Relaxed crystal structures

PdRuF6 (R-3), relaxed in r2SCAN:
{"group": "R-3", "cell": {"a": 5.048, "c": 14.259}, "sites": [["Pd", "3a", 0, 0, 0], ["Ru", "3b", 0, 0, 0.5], ["F", "18f", -0.0066, 0.3052, 0.579]]}

NaPdF3 (Pnma), relaxed in r2SCAN:
{"group": "Pnma", "cell": {"a": 6.754, "b": 6.974, "c": 6.216}, "sites": [["Na", "4c", 0.0346, 0.25, 1.0231], ["Pd", "4b", 0, 0, 0.5], ["F", "4c", 0.3789, 0.25, 0.0924], ["F", "8d", 0.4069, 0.0312, 0.7042]]}

PdF2 (I4/m), relaxed in r2SCAN:
{"group": "I4/m", "cell": {"a": 11.202, "c": 3.349}, "sites": [["Pd", "8h", 0.3518, 0.1674, 0], ["F", "8h", 0.1598, 0.2073, 0], ["F", "8h", 0.5426, 0.1517, 0]]}

RuOF2 (C2/c), relaxed in r2SCAN:
{"group": "I2/a", "cell": {"a": 7.165, "b": 5.165, "c": 5.404, "beta": 95.02}, "sites": [["Ru", "4a", 0, 0, 0], ["O", "4e", 0.25, 0.9297, 0], ["F", "8f", 0.0537, 0.3367, 0.8358]]}

Ru3O3F8 (P4/mcc), relaxed in r2SCAN:
{"group": "P4/mcc", "cell": {"a": 7.594, "c": 7.315}, "sites": [["Ru", "2b", 0, 0, 0], ["Ru", "4e", 0, 0.5, 0], ["O", "2a", 0, 0, 0.25], ["O", "4f", 0, 0.5, 0.25], ["F", "8m", 0.2513, 0.0803, 0], ["F", "8m", 0.5706, 0.2336, 0]]}

Ru3O3F8 (C2/c), relaxed in r2SCAN:
{"group": "C2/c", "cell": {"a": 10.795, "b": 10.212, "c": 7.119, "beta": 96.27}, "sites": [["Ru", "4a", 0, 0, 0], ["Ru", "4c", 0.25, 0.25, 0], ["Ru", "4d", 0.25, 0.25, 0.5], ["O", "4e", 0, 0.9651, 0.25], ["O", "8f", 0.2625, 0.1985, 0.7524], ["F", "8f", 0.918, 0.1707, 0.0508], ["F", "8f", 0.1676, 0.0842, 0.0594], ["F", "8f", 0.4041, 0.1771, 0.0768], ["F", "8f", 0.6795, 0.0941, 0.0662]]}

Ru2O2F5 (P-1), relaxed in r2SCAN:
{"group": "P-1", "cell": {"a": 8.871, "b": 8.99, "c": 7.086, "alpha": 108.19, "beta": 67.82, "gamma": 98.43}, "sites": [["Ru", "2i", 0.4036, 0.7957, 0.6998], ["Ru", "2i", 0.2027, 0.4014, 0.0999], ["Ru", "2i", 0.4003, 0.8054, 0.1983], ["Ru", "2i", 0.1934, 0.4005, 0.5987], ["O", "2i", 0.3601, 0.7843, 0.4604], ["O", "2i", 0.4741, 0.8132, 0.922], ["O", "2i", 0.151, 0.3917, 0.8682], ["O", "2i", 0.2626, 0.4342, 0.336], ["F", "2i", 0.5729, 0.6331, 0.0925], ["F", "2i", 0.2462, 0.9541, 0.288], ["F", "2i", 0.561, 0.9761, 0.2639], ["F", "2i", 0.2445, 0.6346, 0.1297], ["F", "2i", 0.3629, 0.2434, 0.4989], ["F", "2i", 0.0248, 0.5615, 0.704], ["F", "2i", 0.3699, 0.5712, 0.661], ["F", "2i", 0.0424, 0.2478, 0.5353], ["F", "2i", 0.1923, 0.8258, 0.8806], ["F", "2i", 0.1685, 0.1908, 0.0687]]}

RuOF2 (Cmmm), relaxed in r2SCAN:
{"group": "Cmmm", "cell": {"a": 10.51, "b": 13.046, "c": 3.644}, "sites": [["Ru", "8p", 0.1787, 0.146, 0], ["O", "8q", 0.1782, 0.146, 0.5], ["F", "4g", 0.2413, 0, 0], ["F", "4i", 0, 0.094, 0], ["F", "8p", 0.1419, 0.2979, 0]]}

RuOF2 (Cmmm), relaxed in r2SCAN:
{"group": "Cmmm", "cell": {"a": 13.529, "b": 18.542, "c": 3.644}, "sites": [["Ru", "8p", 0.1388, 0.1028, 0], ["Ru", "4e", 0.25, 0.25, 0], ["O", "8q", 0.1383, 0.1028, 0.5], ["O", "4f", 0.25, 0.25, 0.5], ["F", "4g", 0.1872, 0, 0], ["F", "4i", 0, 0.0661, 0], ["F", "8p", 0.1111, 0.2098, 0], ["F", "8p", 0.2775, 0.1429, 0]]}

RuOF2 (P6/mmm), relaxed in r2SCAN:
{"group": "P6/mmm", "cell": {"a": 12.932, "c": 3.642}, "sites": [["Ru", "6l", 0.431, 0.862, 0], ["O", "6m", 0.4305, 0.861, 0.5], ["F", "6l", 0.2555, 0.511, 0], ["F", "6j", 0.3992, 0, 0]]}

RuOF2 (Cc), relaxed in r2SCAN:
{"group": "Cc", "cell": {"a": 8.704, "b": 4.82, "c": 5.365, "beta": 122.29}, "sites": [["Ru", "4a", 0, 0.2219, 0], ["O", "4a", 0.0689, 0.0581, 0.761], ["F", "4a", 0.2451, 0.4122, 0.2401], ["F", "4a", 0.4192, 0.0641, 0.7398]]}
